Relaxed structures from a DFT study of Pd on Ru's site at the intrinsic stacking fault on (111) in Ru (Fm-3m)

They can include metastable forms, forms that only their symmetry keeps from distorting, and reference structures, such as a clean host or a free molecule. Many lattices were held, and may come from another functional. Learned potentials proposed many of the starting structures, and made any amorphous part.

A periodic cell with the fault and a point defect at one site (1 Pd and 131 Ru atoms), relaxed in r2SCAN:
132
Lattice="8.0307 -4.6366 0 0 9.2731 0 0 0 23.9451" pbc="T T T"
Ru 4.015 -2.319 0.044
Ru 6.692 -2.318 0.046
Ru 0.001 0.001 0.046
Ru 2.676 0.001 0.046
Ru 5.355 0 0.044
Ru 1.338 2.317 0.046
Ru 4.016 2.318 0.046
Ru 6.692 2.317 0.044
Ru -0.001 4.637 0.044
Ru 2.678 4.637 0.044
Ru 5.353 4.637 0.044
Ru 1.338 6.955 0.046
Ru 5.355 -3.09 2.226
Ru 1.338 -0.773 2.226
Ru 4.017 -0.774 2.232
Ru 6.692 -0.775 2.226
Ru 0 1.546 2.226
Ru 2.677 1.546 2.226
Ru 5.352 1.547 2.226
Ru 1.338 3.865 2.232
Ru 4.016 3.862 2.226
Ru 6.691 3.863 2.232
Ru 0.002 6.183 2.226
Ru 2.675 6.183 2.226
Ru 6.69 -3.863 4.415
Ru 5.345 -1.54 4.407
Ru 8.029 -1.544 4.415
Ru 1.338 0.773 4.416
Ru 4.017 0.774 4.415
Ru 6.692 0.773 4.425
Ru 2.679 3.092 4.415
Ru 5.363 3.096 4.407
Ru 1.338 5.399 4.407
Ru 4.015 5.409 4.425
Ru 0 7.726 4.415
Ru 2.677 7.726 4.415
Ru 6.698 -2.322 6.606
Ru 0.001 0.001 6.588
Ru 2.676 0.001 6.588
Ru 5.358 -0.001 6.588
Ru 8.029 0.004 6.588
Ru 1.338 2.317 6.588
Ru 4.009 2.315 6.606
Ru 6.69 2.315 6.588
Ru 2.678 4.64 6.588
Ru 5.35 4.636 6.588
Ru 1.338 6.962 6.606
Ru 4.018 6.952 6.588
Ru 5.359 -3.086 8.795
Ru 7.997 -3.071 8.751
Ru 4.014 -0.772 8.811
Ru 6.69 -0.78 8.795
Ru 2.711 1.565 8.751
Ru 5.349 1.551 8.795
Ru 1.338 3.862 8.811
Ru 4.017 3.857 8.795
Ru 6.694 3.865 8.811
Ru 0.007 6.184 8.795
Ru 2.67 6.184 8.795
Ru 1.338 8.461 8.751
Pd 1.338 0.773 10.932
Ru 5.354 -1.546 10.965
Ru 8.021 -1.535 10.964
Ru 4.029 0.776 10.964
Ru 6.692 0.773 10.965
Ru 2.687 3.101 10.964
Ru 5.353 3.091 10.965
Ru 8.027 3.077 10.964
Ru 1.338 5.41 10.965
Ru 4.015 5.409 10.965
Ru 6.679 5.413 10.964
Ru 2.681 7.714 10.964
Ru 1.338 -0.773 13.106
Ru 4.013 -0.771 13.07
Ru 6.69 -0.77 13.075
Ru -0.001 1.546 13.106
Ru 2.677 1.546 13.106
Ru 5.357 1.546 13.075
Ru 8.03 1.542 13.075
Ru 1.338 3.861 13.07
Ru 4.018 3.866 13.075
Ru 6.695 3.865 13.07
Ru 2.678 6.179 13.075
Ru 5.351 6.183 13.075
Ru 6.69 -3.854 15.235
Ru 5.357 -1.547 15.235
Ru 8.022 -1.548 15.235
Ru 1.338 0.773 15.244
Ru 4.018 0.782 15.235
Ru 6.692 0.773 15.24
Ru 2.686 3.088 15.235
Ru 5.351 3.089 15.235
Ru 1.338 5.413 15.235
Ru 4.015 5.409 15.24
Ru 0.007 7.721 15.235
Ru 2.67 7.721 15.235
Ru 4.016 -2.317 17.446
Ru 6.693 -2.319 17.44
Ru 2.684 -0.004 17.446
Ru 5.353 -0.001 17.446
Ru 1.338 2.326 17.446
Ru 4.014 2.318 17.44
Ru 6.692 2.32 17.446
Ru 0.002 4.636 17.446
Ru 2.675 4.636 17.446
Ru 5.355 4.635 17.446
Ru 8.024 4.633 17.446
Ru 1.338 6.956 17.44
Ru 5.354 -3.092 19.617
Ru 1.338 -0.772 19.617
Ru 4.016 -0.773 19.617
Ru 6.693 -0.772 19.617
Ru 0.001 1.545 19.617
Ru 2.676 1.545 19.617
Ru 5.354 1.545 19.617
Ru 1.338 3.864 19.617
Ru 4.015 3.864 19.617
Ru 6.692 3.864 19.617
Ru -0.001 6.182 19.617
Ru 2.678 6.182 19.617
Ru 6.692 -3.864 21.804
Ru 2.677 -1.546 21.804
Ru 5.354 -1.545 21.807
Ru 1.338 0.773 21.803
Ru 4.016 0.773 21.804
Ru 6.692 0.773 21.805
Ru 0 3.091 21.804
Ru 2.677 3.091 21.804
Ru 5.354 3.091 21.807
Ru 1.338 5.409 21.807
Ru 4.015 5.409 21.805
Ru 0 7.727 21.804

A periodic cell with the fault and a point defect at one site (1 Pd and 131 Ru atoms), relaxed in r2SCAN:
132
Lattice="8.0307 -4.6366 0 0 9.2731 0 0 0 23.9451" pbc="T T T"
Ru 4.014 -2.318 0.042
Ru 6.693 -2.317 0.042
Ru 0 0 0.047
Ru 2.677 0 0.044
Ru 5.354 0 0.047
Ru 1.338 2.318 0.044
Ru 4.015 2.318 0.044
Ru 6.691 2.319 0.042
Ru 0 4.635 0.042
Ru 2.677 4.637 0.047
Ru 5.354 4.635 0.042
Ru 1.34 6.955 0.042
Ru 5.354 -3.091 2.237
Ru 1.338 -0.773 2.226
Ru 4.016 -0.773 2.226
Ru 6.687 -0.77 2.221
Ru -0.001 1.545 2.226
Ru 2.677 1.546 2.228
Ru 5.354 1.545 2.226
Ru 1.339 3.865 2.226
Ru 4.015 3.865 2.226
Ru 6.697 3.867 2.221
Ru 0 6.182 2.237
Ru 2.677 6.176 2.221
Ru 2.677 -1.543 4.43
Ru 5.355 -1.55 4.413
Ru 1.34 0.774 4.417
Ru 4.014 0.774 4.417
Ru 6.697 0.773 4.413
Ru 0.002 3.09 4.43
Ru 2.677 3.089 4.417
Ru 5.352 3.09 4.43
Ru 8.029 3.087 4.413
Ru 1.336 5.413 4.413
Ru 4.018 5.413 4.413
Ru 6.688 5.41 4.413
Ru 4.011 -2.314 6.589
Ru 6.698 -2.317 6.589
Ru 0.007 0.004 6.607
Ru 2.677 -0.021 6.559
Ru 5.346 0.004 6.607
Ru 1.32 2.329 6.559
Ru 4.034 2.329 6.559
Ru 6.687 2.32 6.589
Ru 0.002 4.631 6.589
Ru 2.677 4.628 6.607
Ru 5.352 4.631 6.589
Ru 1.343 6.959 6.589
Ru 5.354 -3.091 8.808
Ru 7.992 -3.098 8.797
Ru 4.041 -0.803 8.797
Ru 6.69 -0.771 8.799
Pd 2.677 1.546 8.777
Ru 5.393 1.538 8.797
Ru 1.325 3.901 8.797
Ru 4.029 3.901 8.797
Ru 6.695 3.865 8.799
Ru 0 6.182 8.808
Ru 2.677 6.179 8.799
Ru 1.313 8.47 8.797
Ru 6.691 -3.864 10.967
Ru 2.677 -1.538 10.962
Ru 5.355 -1.547 10.967
Ru 1.337 0.772 10.984
Ru 4.017 0.772 10.984
Ru 6.694 0.773 10.967
Ru 0.007 3.087 10.962
Ru 2.677 3.093 10.984
Ru 5.347 3.087 10.962
Ru 1.338 5.411 10.967
Ru 4.016 5.411 10.967
Ru -0.001 7.726 10.967
Ru 5.354 -3.091 13.074
Ru 8.03 -3.093 13.075
Ru 4.017 -0.773 13.075
Ru 6.694 -0.774 13.067
Ru 2.677 1.546 13.083
Ru 5.355 1.544 13.075
Ru 1.339 3.866 13.075
Ru 4.014 3.866 13.075
Ru 6.69 3.863 13.067
Ru 0 6.182 13.074
Ru 2.677 6.185 13.067
Ru 1.336 8.5 13.075
Ru 6.693 -3.865 15.236
Ru 2.677 -1.542 15.227
Ru 5.354 -1.544 15.236
Ru 1.336 0.771 15.235
Ru 4.018 0.771 15.235
Ru 6.692 0.772 15.236
Ru 0.003 3.089 15.227
Ru 2.677 3.094 15.235
Ru 5.351 3.089 15.227
Ru 1.34 5.409 15.236
Ru 4.014 5.409 15.236
Ru -0.001 7.729 15.236
Ru 4.016 -2.317 17.443
Ru 6.693 -2.32 17.443
Ru 2.677 0.001 17.444
Ru 5.356 -0.001 17.443
Ru 1.34 2.318 17.444
Ru 4.014 2.318 17.444
Ru 6.692 2.317 17.443
Ru 0.001 4.637 17.443
Ru 2.677 4.639 17.443
Ru 5.353 4.637 17.443
Ru 8.029 4.635 17.443
Ru 1.338 6.956 17.443
Ru 5.354 -3.091 19.612
Ru 1.339 -0.773 19.615
Ru 4.015 -0.773 19.615
Ru 6.693 -0.773 19.616
Ru 0 1.546 19.615
Ru 2.677 1.546 19.614
Ru 5.354 1.546 19.615
Ru 1.338 3.863 19.615
Ru 4.016 3.863 19.615
Ru 6.692 3.863 19.616
Ru 0 6.182 19.612
Ru 2.677 6.183 19.616
Ru 6.692 -3.864 21.805
Ru 2.677 -1.546 21.807
Ru 5.354 -1.546 21.805
Ru 1.338 0.773 21.805
Ru 4.015 0.773 21.805
Ru 6.692 0.773 21.805
Ru -0.001 3.091 21.807
Ru 2.677 3.091 21.805
Ru 5.354 3.091 21.807
Ru 1.338 5.409 21.805
Ru 4.016 5.409 21.805
Ru 0 7.728 21.805

A periodic cell with the fault and a point defect at one site (1 Pd and 131 Ru atoms), relaxed in r2SCAN:
132
Lattice="8.0307 -4.6366 0 0 9.2731 0 0 0 23.9451" pbc="T T T"
Ru 4.01 -2.315 0.036
Ru 6.692 -2.318 0.042
Ru 0 0 0.041
Ru 2.677 0.001 0.042
Ru 5.354 0 0.049
Ru 1.339 2.318 0.042
Ru 4.021 2.321 0.036
Ru 6.693 2.318 0.042
Ru 0 4.63 0.036
Ru 2.677 4.637 0.049
Ru 5.354 4.637 0.042
Ru 1.338 6.954 0.042
Ru 5.359 -3.094 2.24
Ru 1.338 -0.772 2.228
Ru 4.021 -0.774 2.224
Ru 6.691 -0.767 2.224
Ru 0 1.545 2.228
Ru 2.671 1.542 2.24
Ru 5.35 1.541 2.224
Ru 1.34 3.869 2.224
Ru 4.01 3.863 2.224
Ru 6.693 3.864 2.228
Ru 0 6.189 2.24
Ru 2.681 6.178 2.224
Ru 6.673 -3.853 4.387
Ru 2.669 -1.541 4.43
Ru 5.356 -1.549 4.415
Ru 1.357 0.784 4.387
Ru 4.012 0.773 4.415
Ru 6.694 0.776 4.415
Ru 0 3.081 4.43
Ru 2.675 3.088 4.415
Ru 5.362 3.096 4.43
Ru 1.336 5.413 4.415
Ru 4.019 5.41 4.415
Ru 0 7.706 4.387
Ru 4.015 -2.318 6.591
Ru 6.672 -2.286 6.594
Pd 0 0 6.605
Ru 2.715 0.001 6.594
Ru 5.354 0 6.59
Ru 4.016 2.319 6.591
Ru 6.674 2.285 6.594
Ru 1.359 2.351 6.594
Ru 0 4.636 6.591
Ru 2.677 4.637 6.59
Ru 5.316 4.638 6.594
Ru 1.356 6.921 6.594
Ru 5.363 -3.096 8.794
Ru 1.359 -0.784 8.83
Ru 4.009 -0.772 8.805
Ru 6.695 -0.778 8.805
Ru 2.668 1.54 8.794
Ru 0 1.569 8.83
Ru 5.358 1.55 8.805
Ru 1.336 3.858 8.805
Ru 4.021 3.865 8.805
Ru 6.672 3.852 8.83
Ru 0 6.192 8.794
Ru 2.673 6.187 8.805
Ru 6.691 -3.863 10.964
Ru 2.678 -1.546 10.958
Ru 5.352 -1.546 10.967
Ru 1.339 0.773 10.964
Ru 4.016 0.775 10.967
Ru 6.693 0.771 10.967
Ru 0 3.092 10.958
Ru 2.679 3.091 10.967
Ru 5.353 3.09 10.958
Ru 1.337 5.408 10.967
Ru 4.015 5.411 10.967
Ru 0 7.727 10.964
Ru 5.354 -3.091 13.07
Ru 1.339 -0.773 13.072
Ru 4.015 -0.772 13.073
Ru 6.692 -0.774 13.073
Ru 0 1.547 13.072
Ru 2.677 1.546 13.07
Ru 5.355 1.546 13.073
Ru 1.338 3.863 13.073
Ru 4.016 3.864 13.073
Ru 6.691 3.863 13.072
Ru 0 6.182 13.07
Ru 2.676 6.182 13.073
Ru 6.694 -3.865 15.236
Ru 2.677 -1.546 15.232
Ru 5.352 -1.543 15.236
Ru 1.337 0.772 15.236
Ru 4.018 0.773 15.236
Ru 6.691 0.77 15.236
Ru 0 3.091 15.232
Ru 2.679 3.093 15.236
Ru 5.354 3.091 15.232
Ru 1.339 5.407 15.236
Ru 4.013 5.41 15.236
Ru 0 7.729 15.236
Ru 4.016 -2.318 17.44
Ru 6.692 -2.319 17.441
Ru 0 0 17.44
Ru 2.676 0.001 17.441
Ru 5.354 0 17.44
Ru 1.339 2.317 17.441
Ru 4.015 2.318 17.44
Ru 6.693 2.318 17.441
Ru 0 4.637 17.44
Ru 2.677 4.637 17.44
Ru 5.354 4.637 17.441
Ru 1.337 6.955 17.441
Ru 5.353 -3.091 19.614
Ru 1.338 -0.773 19.614
Ru 4.016 -0.772 19.614
Ru 6.692 -0.773 19.614
Ru 0 1.545 19.614
Ru 2.678 1.546 19.614
Ru 5.354 1.545 19.614
Ru 1.339 3.864 19.614
Ru 4.015 3.864 19.614
Ru 6.692 3.864 19.614
Ru 0 6.181 19.614
Ru 2.677 6.182 19.614
Ru 6.693 -3.864 21.804
Ru 2.678 -1.546 21.807
Ru 5.354 -1.546 21.802
Ru 1.338 0.773 21.804
Ru 4.015 0.773 21.802
Ru 6.693 0.773 21.802
Ru 0 3.092 21.807
Ru 2.677 3.09 21.802
Ru 5.353 3.09 21.807
Ru 1.338 5.41 21.802
Ru 4.016 5.41 21.802
Ru 0 7.728 21.804

A periodic cell with the fault and a point defect at one site (1 Pd and 131 Ru atoms), relaxed in r2SCAN:
132
Lattice="8.0307 -4.6366 0 0 9.2731 0 0 0 23.9451" pbc="T T T"
Ru 4.014 -2.315 0.04
Ru 6.696 -2.319 0.04
Ru 2.677 -0.023 0.012
Ru 1.318 2.33 0.012
Ru 4.036 2.33 0.012
Ru 6.688 2.318 0.04
Ru 0.002 4.633 0.04
Ru 5.352 4.633 0.04
Ru 1.34 6.958 0.04
Ru 0.008 0.005 0.053
Ru 5.346 0.005 0.053
Ru 2.677 4.627 0.053
Ru 5.354 -3.091 2.23
Ru 7.994 -3.091 2.228
Ru 4.034 -0.805 2.228
Ru 6.692 -0.773 2.229
Pd 2.677 1.546 2.23
Ru 5.391 1.545 2.228
Ru 1.32 3.896 2.228
Ru 4.034 3.896 2.228
Ru 6.692 3.864 2.229
Ru 0 6.182 2.23
Ru 2.677 6.182 2.229
Ru 1.32 8.468 2.228
Ru 6.696 -3.863 4.425
Ru 2.677 -1.536 4.412
Ru 5.351 -1.543 4.425
Ru 6.689 0.774 4.425
Ru 0.008 3.086 4.412
Ru 5.345 3.086 4.412
Ru 1.34 5.406 4.425
Ru 4.014 5.406 4.425
Ru 0.003 7.73 4.425
Ru 1.318 0.761 4.451
Ru 4.036 0.761 4.451
Ru 2.677 3.115 4.451
Ru 6.689 -2.316 6.597
Ru 0.004 0.002 6.585
Ru 2.677 0 6.593
Ru 5.35 0.002 6.585
Ru 8.027 0.001 6.597
Ru 1.338 2.318 6.593
Ru 4.016 2.318 6.593
Ru 6.695 2.321 6.597
Ru 2.677 4.632 6.585
Ru 5.357 4.638 6.597
Ru 1.339 6.951 6.597
Ru 4.015 6.951 6.597
Ru 5.354 -3.091 8.795
Ru 1.338 -0.773 8.803
Ru 4.016 -0.773 8.803
Ru 6.697 -0.776 8.808
Ru 0 1.545 8.803
Ru 2.677 1.546 8.804
Ru 5.354 1.545 8.803
Ru 1.339 3.864 8.803
Ru 4.015 3.864 8.803
Ru 6.687 3.861 8.808
Ru 0 6.182 8.795
Ru 2.677 6.188 8.808
Ru 6.692 -3.864 10.965
Ru 5.354 -1.546 10.965
Ru 8.03 -1.545 10.962
Ru 1.339 0.773 10.964
Ru 4.015 0.773 10.964
Ru 6.693 0.772 10.965
Ru 2.677 3.091 10.964
Ru 5.355 3.092 10.962
Ru 1.339 5.41 10.965
Ru 4.015 5.41 10.965
Ru -0.001 7.727 10.965
Ru 2.677 7.726 10.962
Ru 5.354 -3.091 13.071
Ru 1.339 -0.772 13.07
Ru 4.015 -0.772 13.07
Ru 6.693 -0.773 13.072
Ru 0 1.546 13.07
Ru 2.677 1.546 13.07
Ru 5.353 1.546 13.07
Ru 1.339 3.863 13.07
Ru 4.015 3.863 13.07
Ru 6.692 3.864 13.072
Ru 0 6.182 13.071
Ru 2.677 6.182 13.072
Ru 6.692 -3.863 15.233
Ru 2.677 -1.546 15.234
Ru 5.354 -1.546 15.233
Ru 1.338 0.773 15.234
Ru 4.015 0.773 15.234
Ru 6.692 0.773 15.233
Ru -0.001 3.091 15.234
Ru 2.677 3.091 15.234
Ru 5.355 3.091 15.234
Ru 1.338 5.409 15.233
Ru 4.016 5.409 15.233
Ru 0 7.727 15.233
Ru 4.015 -2.318 17.438
Ru 6.692 -2.318 17.438
Ru 0 0 17.442
Ru 2.677 0.001 17.439
Ru 5.354 0 17.442
Ru 1.339 2.318 17.439
Ru 4.015 2.318 17.439
Ru 6.692 2.319 17.438
Ru 0 4.636 17.438
Ru 2.677 4.637 17.442
Ru 5.354 4.636 17.438
Ru 1.339 6.955 17.438
Ru 5.354 -3.091 19.619
Ru 1.339 -0.774 19.612
Ru 4.015 -0.774 19.612
Ru 6.688 -0.77 19.606
Ru 0 1.547 19.612
Ru 2.677 1.546 19.611
Ru 5.354 1.547 19.612
Ru 1.337 3.864 19.612
Ru 4.016 3.864 19.612
Ru 6.697 3.866 19.606
Ru 0 6.182 19.619
Ru 2.677 6.177 19.606
Ru 2.677 -1.54 21.813
Ru 5.357 -1.549 21.8
Ru 1.339 0.773 21.805
Ru 4.015 0.773 21.805
Ru 6.697 0.772 21.8
Ru 0.005 3.088 21.813
Ru 2.677 3.09 21.805
Ru 5.349 3.088 21.813
Ru 8.028 3.088 21.8
Ru 1.337 5.414 21.8
Ru 4.016 5.414 21.8
Ru 6.688 5.408 21.8

A periodic cell with the fault and a point defect at one site (1 Pd and 131 Ru atoms), relaxed in r2SCAN:
132
Lattice="8.0307 -4.6366 0 0 9.2731 0 0 0 23.9451" pbc="T T T"
Ru 4.015 -2.318 0.044
Ru 6.674 -2.286 0.044
Pd 0 0 0.044
Ru 2.714 0 0.044
Ru 5.354 0 0.044
Ru 4.015 2.318 0.044
Ru 6.674 2.286 0.044
Ru 1.357 2.35 0.044
Ru 0 4.637 0.044
Ru 2.677 4.637 0.044
Ru 5.317 4.637 0.044
Ru 1.357 6.923 0.044
Ru 5.362 -3.096 2.221
Ru 4.01 -0.773 2.234
Ru 6.695 -0.777 2.234
Ru 2.669 1.541 2.221
Ru 5.356 1.55 2.234
Ru 1.336 3.859 2.234
Ru 4.021 3.864 2.234
Ru 0 6.191 2.221
Ru 2.674 6.187 2.234
Ru 1.359 -0.785 2.261
Ru 0 1.57 2.261
Ru 6.671 3.852 2.261
Ru 6.693 -3.864 4.42
Ru 2.672 -1.543 4.412
Ru 5.35 -1.542 4.425
Ru 1.337 0.772 4.42
Ru 4.02 0.774 4.425
Ru 6.691 0.768 4.425
Ru 0 3.085 4.412
Ru 2.68 3.094 4.425
Ru 5.359 3.094 4.412
Ru 1.339 5.405 4.425
Ru 4.011 5.411 4.425
Ru 0 7.729 4.42
Ru 4.019 -2.32 6.601
Ru 6.693 -2.317 6.595
Ru 0 0 6.596
Ru 2.678 -0.001 6.595
Ru 5.354 0 6.588
Ru 1.338 2.32 6.595
Ru 4.012 2.316 6.601
Ru 6.691 2.318 6.595
Ru 0 4.64 6.601
Ru 2.677 4.637 6.588
Ru 5.353 4.635 6.595
Ru 1.34 6.955 6.595
Ru 5.353 -3.091 8.799
Ru 1.338 -0.773 8.801
Ru 4.015 -0.774 8.803
Ru 6.693 -0.773 8.803
Ru 0 1.545 8.801
Ru 2.678 1.546 8.799
Ru 5.353 1.546 8.803
Ru 1.338 3.864 8.803
Ru 4.016 3.863 8.803
Ru 6.693 3.864 8.801
Ru 0 6.181 8.799
Ru 2.678 6.183 8.803
Ru 6.692 -3.864 10.963
Ru 2.677 -1.545 10.962
Ru 5.354 -1.546 10.964
Ru 1.339 0.773 10.963
Ru 4.015 0.773 10.964
Ru 6.692 0.773 10.964
Ru 0 3.091 10.962
Ru 2.677 3.091 10.964
Ru 5.354 3.091 10.962
Ru 1.338 5.41 10.964
Ru 4.016 5.409 10.964
Ru 0 7.727 10.963
Ru 5.354 -3.091 13.072
Ru 1.339 -0.773 13.071
Ru 4.015 -0.773 13.07
Ru 6.692 -0.773 13.07
Ru 0 1.546 13.071
Ru 2.677 1.545 13.072
Ru 5.354 1.546 13.07
Ru 1.338 3.863 13.07
Ru 4.016 3.864 13.07
Ru 6.692 3.864 13.071
Ru 0 6.182 13.072
Ru 2.677 6.182 13.07
Ru 6.693 -3.864 15.233
Ru 2.678 -1.546 15.235
Ru 5.353 -1.546 15.231
Ru 1.338 0.773 15.233
Ru 4.015 0.774 15.231
Ru 6.693 0.773 15.231
Ru 0 3.092 15.235
Ru 2.678 3.09 15.231
Ru 5.353 3.091 15.235
Ru 1.338 5.409 15.231
Ru 4.016 5.41 15.231
Ru 0 7.728 15.233
Ru 4.012 -2.316 17.433
Ru 6.691 -2.318 17.438
Ru 0 0 17.438
Ru 2.678 0.001 17.438
Ru 5.354 0 17.445
Ru 1.34 2.318 17.438
Ru 4.019 2.32 17.433
Ru 6.693 2.317 17.438
Ru 0 4.633 17.433
Ru 2.677 4.637 17.445
Ru 5.353 4.638 17.438
Ru 1.338 6.954 17.438
Ru 5.359 -3.094 19.622
Ru 1.337 -0.772 19.613
Ru 4.02 -0.774 19.609
Ru 6.691 -0.768 19.609
Ru 0 1.544 19.613
Ru 2.672 1.543 19.622
Ru 5.35 1.542 19.609
Ru 1.339 3.868 19.609
Ru 4.011 3.862 19.609
Ru 6.693 3.864 19.613
Ru 0 6.188 19.622
Ru 2.68 6.179 19.609
Ru 6.671 -3.852 21.773
Ru 5.356 -1.55 21.8
Ru 2.669 -1.541 21.812
Ru 1.359 0.785 21.773
Ru 4.01 0.773 21.8
Ru 6.695 0.777 21.8
Ru 0 3.082 21.812
Ru 2.674 3.086 21.8
Ru 5.362 3.096 21.812
Ru 1.336 5.414 21.8
Ru 4.021 5.409 21.8
Ru 0 7.704 21.773
